Relaxed structures from a DFT study of Al at the Σ5 (001) twist grain boundary in bcc Mo

They can include metastable forms and reference structures, such as a clean host or a free molecule. Learned potentials proposed many of the starting structures, and made any amorphous part.

A slab (AlMo164), relaxed in r2SCAN with the first 32 atoms held:
165
Lattice="9.9636 0 0 0 9.9636 0 0 0 38.3" pbc="T T F"
Mo 6.091 0.108 15.738
Mo 8.925 0.887 15.743
Mo 5.013 2.987 15.703
Mo 1.109 5.09 15.738
Mo 3.943 5.869 15.743
Mo 0.031 7.969 15.703
Mo 1.841 2.189 15.95
Mo 8.189 3.787 15.952
Mo 6.823 7.171 15.95
Mo 3.207 8.769 15.952
Mo 3.747 1.057 17.239
Mo 6.282 4.921 17.241
Mo 8.729 6.039 17.239
Mo 1.3 9.903 17.241
Mo 6.525 2.136 17.725
Mo 3.495 3.86 17.706
Mo 1.543 7.118 17.725
Mo 8.477 8.842 17.706
Mo 9.441 1.721 18.032
Mo 0.591 4.265 18.031
Mo 4.458 6.703 18.032
Mo 5.572 9.247 18.031
Mo 1.653 2.368 19.405
Mo 8.374 3.621 19.4
Mo 6.635 7.35 19.405
Mo 3.392 8.603 19.4
Mo 7.506 0.505 19.589
Mo 4.61 1.551 19.585
Mo 5.417 4.436 19.588
Mo 2.524 5.487 19.589
Mo 9.592 6.533 19.585
Mo 0.435 9.418 19.588
Mo 8.78 1.11 6.5
Mo 2.245 1.885 6.504
Mo 4.792 3.1 6.502
Mo 8.227 3.881 6.504
Mo 0.806 5.091 6.501
Mo 4.242 5.868 6.501
Mo 6.786 7.078 6.504
Mo 0.256 7.859 6.502
Mo 2.803 9.075 6.504
Mo 6.233 9.85 6.5
Mo 1.017 0.008 7.944
Mo 4.032 0.988 7.944
Mo 6.993 1.999 7.941
Mo 0.048 2.98 7.94
Mo 3.008 3.991 7.943
Mo 6.025 4.974 7.946
Mo 8.987 5.984 7.946
Mo 2.041 6.968 7.943
Mo 5.001 7.979 7.94
Mo 8.019 8.96 7.941
Mo 6.013 0.001 9.538
Mo 8.999 0.994 9.538
Mo 5.011 2.988 9.534
Mo 8.007 3.983 9.549
Mo 1.025 4.986 9.538
Mo 4.023 5.973 9.538
Mo 7.005 6.976 9.549
Mo 0.037 7.971 9.534
Mo 2.028 1.992 9.55
Mo 3.021 8.967 9.55
Mo 4.015 0.996 11.111
Mo 7.005 1.995 11.098
Mo 0.034 2.988 11.098
Mo 3.024 3.982 11.099
Mo 6.017 4.98 11.109
Mo 8.995 5.979 11.109
Mo 2.025 6.977 11.099
Mo 5.015 7.971 11.098
Mo 8.007 8.964 11.098
Mo 1.034 9.962 11.111
Mo 6.013 0.007 12.674
Mo 9 0.988 12.675
Mo 2.017 1.996 12.721
Mo 5.014 2.99 12.665
Mo 8.016 3.981 12.721
Mo 1.026 4.992 12.673
Mo 4.023 5.967 12.674
Mo 6.996 6.978 12.721
Mo 0.035 7.969 12.665
Mo 3.031 8.962 12.721
Mo 7.006 2.013 14.229
Mo 0.033 2.988 14.222
Mo 3.026 3.965 14.23
Mo 2.024 6.994 14.23
Mo 5.016 7.972 14.222
Mo 8.007 8.947 14.229
Mo 1.072 0.007 14.261
Mo 3.976 0.988 14.26
Mo 6.051 4.991 14.26
Mo 8.961 5.968 14.259
Mo 2.523 0.503 21.052
Mo 9.501 1.537 21.056
Mo 6.527 2.493 21.067
Mo 3.499 3.494 21.065
Mo 0.527 4.455 21.055
Mo 7.505 5.484 21.052
Mo 4.519 6.516 21.056
Mo 1.545 7.474 21.067
Mo 8.482 8.477 21.063
Mo 5.512 9.435 21.056
Mo 1.529 2.487 22.62
Mo 8.499 3.501 22.623
Mo 6.51 7.468 22.622
Mo 3.518 8.483 22.62
Mo 7.503 0.504 22.657
Mo 4.519 1.501 22.658
Mo 5.509 4.488 22.657
Mo 2.522 5.486 22.658
Mo 9.499 6.482 22.657
Mo 0.526 9.471 22.657
Mo 2.523 0.501 24.196
Mo 9.496 1.504 24.2
Mo 6.511 2.495 24.199
Mo 3.518 3.489 24.204
Mo 0.53 4.487 24.196
Mo 7.502 5.482 24.198
Mo 4.515 6.486 24.199
Mo 1.529 7.478 24.196
Mo 8.5 8.472 24.201
Mo 5.512 9.47 24.199
Mo 7.502 0.508 25.805
Mo 4.525 1.501 25.802
Mo 1.53 2.493 25.78
Mo 8.499 3.489 25.8
Mo 5.513 4.489 25.8
Mo 2.518 5.488 25.804
Mo 9.5 6.482 25.799
Mo 6.51 7.48 25.784
Mo 3.515 8.476 25.791
Mo 0.528 9.469 25.8
Mo 2.521 0.49 27.343
Mo 6.508 2.506 27.33
Mo 3.528 3.491 27.349
Mo 0.525 4.496 27.339
Mo 7.5 5.475 27.344
Mo 4.506 6.482 27.346
Mo 1.531 7.471 27.317
Mo 8.515 8.466 27.344
Mo 9.495 1.5 27.356
Mo 5.508 9.478 27.352
Mo 1.531 2.502 28.896
Mo 6.509 7.472 28.901
Mo 7.484 0.505 28.964
Mo 4.509 1.521 28.973
Mo 8.491 3.466 28.99
Mo 5.52 4.506 28.979
Mo 2.506 5.488 28.993
Mo 9.513 6.486 28.963
Mo 3.511 8.449 28.971
Mo 0.555 9.47 28.967
Mo 1.505 7.506 30.319
Mo 2.529 0.613 30.408
Mo 6.499 2.465 30.374
Mo 3.423 3.511 30.421
Mo 0.539 4.351 30.415
Mo 7.486 5.592 30.408
Mo 4.628 6.475 30.421
Mo 8.458 8.435 30.435
Mo 9.595 1.489 30.485
Mo 5.497 9.393 30.452
Mo 1.529 2.486 31.805
Mo 6.561 7.559 31.81
Al 7.507 0.473 31.861

A slab (Mo164), relaxed in r2SCAN with the first 32 atoms held:
164
Lattice="9.9636 0 0 0 9.9636 0 0 0 38.3" pbc="T T F"
Mo 6.091 0.108 15.738
Mo 8.925 0.887 15.743
Mo 5.013 2.987 15.703
Mo 1.109 5.09 15.738
Mo 3.943 5.869 15.743
Mo 0.031 7.969 15.703
Mo 1.841 2.189 15.95
Mo 8.189 3.787 15.952
Mo 6.823 7.171 15.95
Mo 3.207 8.769 15.952
Mo 3.747 1.057 17.239
Mo 6.282 4.921 17.241
Mo 8.729 6.039 17.239
Mo 1.3 9.903 17.241
Mo 6.525 2.136 17.725
Mo 3.495 3.86 17.706
Mo 1.543 7.118 17.725
Mo 8.477 8.842 17.706
Mo 9.441 1.721 18.032
Mo 0.591 4.265 18.031
Mo 4.458 6.703 18.032
Mo 5.572 9.247 18.031
Mo 1.653 2.368 19.405
Mo 8.374 3.621 19.4
Mo 6.635 7.35 19.405
Mo 3.392 8.603 19.4
Mo 7.506 0.505 19.589
Mo 4.61 1.551 19.585
Mo 5.417 4.436 19.588
Mo 2.524 5.487 19.589
Mo 9.592 6.533 19.585
Mo 0.435 9.418 19.588
Mo 6.114 0.22 6.5
Mo 8.896 0.766 6.499
Mo 2.133 2.203 6.505
Mo 4.904 2.764 6.501
Mo 8.111 4.198 6.504
Mo 0.911 4.76 6.5
Mo 4.133 6.197 6.5
Mo 6.894 6.756 6.504
Mo 0.147 8.189 6.5
Mo 2.916 8.748 6.503
Mo 1.036 0.014 7.946
Mo 4.011 0.978 7.947
Mo 7.015 2.005 7.94
Mo 0.026 2.972 7.939
Mo 3.027 3.996 7.94
Mo 6.003 4.967 7.945
Mo 9.006 5.986 7.944
Mo 2.019 6.958 7.94
Mo 5.022 7.983 7.941
Mo 7.996 8.949 7.941
Mo 6.012 0.004 9.537
Mo 8.999 0.988 9.536
Mo 5.011 2.984 9.533
Mo 8.005 3.986 9.55
Mo 1.027 4.98 9.537
Mo 4.02 5.975 9.537
Mo 7.006 6.969 9.55
Mo 0.036 7.971 9.533
Mo 3.021 8.961 9.549
Mo 2.026 1.995 9.55
Mo 4.014 0.993 11.111
Mo 7.006 1.994 11.097
Mo 0.032 2.987 11.098
Mo 3.025 3.981 11.099
Mo 6.015 4.978 11.11
Mo 8.996 5.978 11.11
Mo 2.023 6.975 11.099
Mo 5.016 7.969 11.099
Mo 8.005 8.961 11.097
Mo 1.034 9.963 11.111
Mo 6.01 0.009 12.673
Mo 9.002 0.984 12.673
Mo 2.016 1.997 12.722
Mo 5.013 2.985 12.664
Mo 8.014 3.981 12.72
Mo 1.027 4.988 12.674
Mo 4.021 5.969 12.675
Mo 6.997 6.976 12.72
Mo 0.034 7.971 12.664
Mo 3.032 8.959 12.721
Mo 7.005 2.011 14.23
Mo 0.033 2.987 14.223
Mo 3.025 3.964 14.23
Mo 2.024 6.994 14.231
Mo 5.015 7.97 14.223
Mo 8.008 8.947 14.229
Mo 1.07 0.006 14.261
Mo 3.978 0.986 14.261
Mo 6.053 4.991 14.26
Mo 8.959 5.966 14.259
Mo 2.522 0.504 21.051
Mo 9.501 1.537 21.054
Mo 6.526 2.494 21.066
Mo 3.499 3.496 21.064
Mo 0.528 4.455 21.055
Mo 7.504 5.486 21.051
Mo 4.519 6.518 21.055
Mo 1.544 7.476 21.066
Mo 8.481 8.478 21.064
Mo 5.51 9.437 21.054
Mo 1.528 2.488 22.621
Mo 8.499 3.503 22.622
Mo 6.51 7.47 22.621
Mo 3.518 8.484 22.622
Mo 7.503 0.505 22.658
Mo 4.517 1.502 22.658
Mo 5.509 4.49 22.658
Mo 2.521 5.487 22.658
Mo 9.499 6.484 22.658
Mo 0.527 9.472 22.658
Mo 2.521 0.503 24.197
Mo 9.496 1.506 24.196
Mo 6.511 2.498 24.196
Mo 3.517 3.491 24.203
Mo 0.531 4.49 24.196
Mo 7.503 5.484 24.197
Mo 4.514 6.488 24.197
Mo 1.529 7.48 24.196
Mo 8.499 8.473 24.203
Mo 5.513 9.471 24.196
Mo 7.501 0.508 25.804
Mo 4.522 1.503 25.802
Mo 1.528 2.497 25.782
Mo 8.497 3.492 25.795
Mo 5.511 4.489 25.802
Mo 2.52 5.49 25.804
Mo 9.503 6.484 25.802
Mo 6.509 7.479 25.782
Mo 3.515 8.474 25.795
Mo 0.529 9.47 25.802
Mo 2.521 0.495 27.344
Mo 9.487 1.502 27.342
Mo 6.508 2.498 27.317
Mo 3.529 3.493 27.345
Mo 0.53 4.501 27.341
Mo 7.503 5.477 27.344
Mo 4.505 6.484 27.342
Mo 1.527 7.479 27.317
Mo 8.511 8.475 27.345
Mo 5.511 9.483 27.341
Mo 1.526 2.496 28.899
Mo 6.508 7.478 28.899
Mo 7.484 0.514 28.982
Mo 4.525 1.522 28.984
Mo 8.492 3.475 28.982
Mo 5.531 4.481 28.982
Mo 2.502 5.496 28.982
Mo 9.506 6.504 28.984
Mo 3.51 8.457 28.982
Mo 0.549 9.463 28.982
Mo 6.509 2.5 30.324
Mo 1.528 7.481 30.324
Mo 2.535 0.635 30.422
Mo 9.626 1.488 30.421
Mo 3.388 3.509 30.423
Mo 0.515 4.362 30.42
Mo 7.517 5.617 30.422
Mo 4.644 6.47 30.421
Mo 8.37 8.491 30.423
Mo 5.497 9.344 30.419
Mo 1.525 2.5 31.805
Mo 6.507 7.482 31.805
